Relaxed surfaces of PSeSn2 (R-3m)

Miller indices refer to the conventional cell with roughly a = 4.0 Å, c = 20.1 Å. A slab's termination, or an adsorbate's site, needn't be the most stable one. Unless it was free, the lattice is the bulk crystal's, which may come from another functional.

A (0001) slab (2 P, 2 Se and 4 Sn atoms), relaxed in r2SCAN with the first 4 atoms held:
8
Lattice="4.0495 0 0 -2.0247 3.507 0 0 0 25.9358" pbc="T T F"
P 2.025 1.169 10.513
Sn 0 0 12.05
Se 0 2.338 13.885
Sn 2.025 1.169 15.72
Se 0 0 7.411
Sn 0 2.338 8.893
P 0 0 17.475
Sn 0 2.338 18.871

A (10-14) slab (5 P, 5 Se and 10 Sn atoms), relaxed in r2SCAN:
20
Lattice="4.0495 0 0 0 8.2076 0 0 0 25.9781" pbc="T T F"
Se 2.025 2.183 7.121
Sn 0 4.192 7.246
P 2.025 6.325 7.222
Sn 0 8.096 7.393
Sn 2.025 6.312 9.914
Se 0 4.148 10.006
P 0 0.043 10.088
Sn 2.025 1.96 10.136
Sn 0 0.053 12.851
P 2.025 1.998 12.989
Se 2.025 6.102 12.989
Sn 0 3.943 13.127
Sn 2.025 2.036 15.842
P 0 3.953 15.89
Se 0 8.055 15.972
Sn 2.025 5.892 16.064
Sn 0 4.107 18.585
Sn 0 8.011 18.732
P 2.025 5.878 18.756
Se 2.025 1.813 18.857

A (10-17) slab (14 P, 14 Se and 28 Sn atoms), relaxed in r2SCAN:
56
Lattice="4.0495 0 0 0 21.2094 0 0 0 29.8948" pbc="T T F"
Se 0 6.156 7.283
Sn 0 14.957 7.873
Sn 2.025 4.412 8.024
P 0 2.483 8.332
P 2.025 13.25 8.356
Sn 0 11.198 8.723
Sn 2.025 0.636 8.918
Se 0 19.799 9.251
Se 2.025 9.036 9.379
Sn 0 7.074 9.919
Sn 2.025 17.737 10.031
P 0 15.783 10.451
P 2.025 5.169 10.553
Sn 0 3.331 10.894
Sn 2.025 13.961 10.876
Se 0 11.859 11.387
Se 2.025 1.225 11.616
Sn 2.025 9.737 12.2
Sn 0 20.374 12.208
P 2.025 18.423 12.623
P 0 7.94 12.758
Sn 2.025 6.032 13.223
Sn 0 16.588 13.168
Se 2.025 14.513 13.848
Se 0 4.013 13.921
Sn 2.025 1.873 14.563
Sn 0 12.457 14.574
P 0 0 14.947
P 2.025 10.605 14.947
Sn 0 8.752 15.321
Sn 2.025 19.336 15.331
Se 2.025 6.697 16.046
Se 0 17.196 15.974
Sn 0 4.622 16.727
Sn 2.025 15.178 16.671
P 0 13.269 17.136
P 2.025 2.787 17.272
Sn 0 0.836 17.686
Sn 2.025 11.472 17.694
Se 2.025 19.984 18.278
Se 0 9.351 18.507
Sn 2.025 7.249 19.019
Sn 0 17.878 19.001
P 2.025 16.041 19.341
P 0 5.426 19.444
Sn 2.025 3.473 19.864
Sn 0 14.136 19.976
Se 2.025 12.174 20.516
Se 0 1.411 20.644
Sn 2.025 20.573 20.977
Sn 0 10.012 21.172
P 2.025 7.959 21.539
P 0 18.726 21.563
Sn 2.025 16.798 21.87
Sn 0 6.253 22.021
Se 0 15.054 22.611

A (1 0 -1 10) slab (7 P, 7 Se and 14 Sn atoms), relaxed in r2SCAN:
28
Lattice="4.0495 0 0 0 13.4964 0 0 0 26.2917" pbc="T T F"
Sn 0 7.642 7.351
P 2.025 5.981 8.081
Se 0 12.654 8.089
Sn 0 4.049 8.684
Sn 2.025 10.893 8.709
Se 2.025 1.977 9.846
P 0 8.659 9.834
Sn 2.025 7.099 10.444
Sn 0 0.105 10.623
Se 0 5.022 11.273
P 2.025 11.774 11.265
Sn 0 10.071 12.102
Sn 2.025 3.088 12.355
P 0 1.346 13.146
Se 2.025 8.094 13.146
Sn 2.025 13.101 13.937
Sn 0 6.118 14.189
P 2.025 4.415 15.026
Se 0 11.167 15.019
Sn 0 2.587 15.668
Sn 2.025 9.09 15.848
Se 2.025 0.715 16.446
P 0 7.529 16.458
Sn 2.025 5.296 17.583
Sn 0 12.139 17.607
Se 0 3.534 18.203
P 2.025 10.208 18.21
Sn 0 8.547 18.941
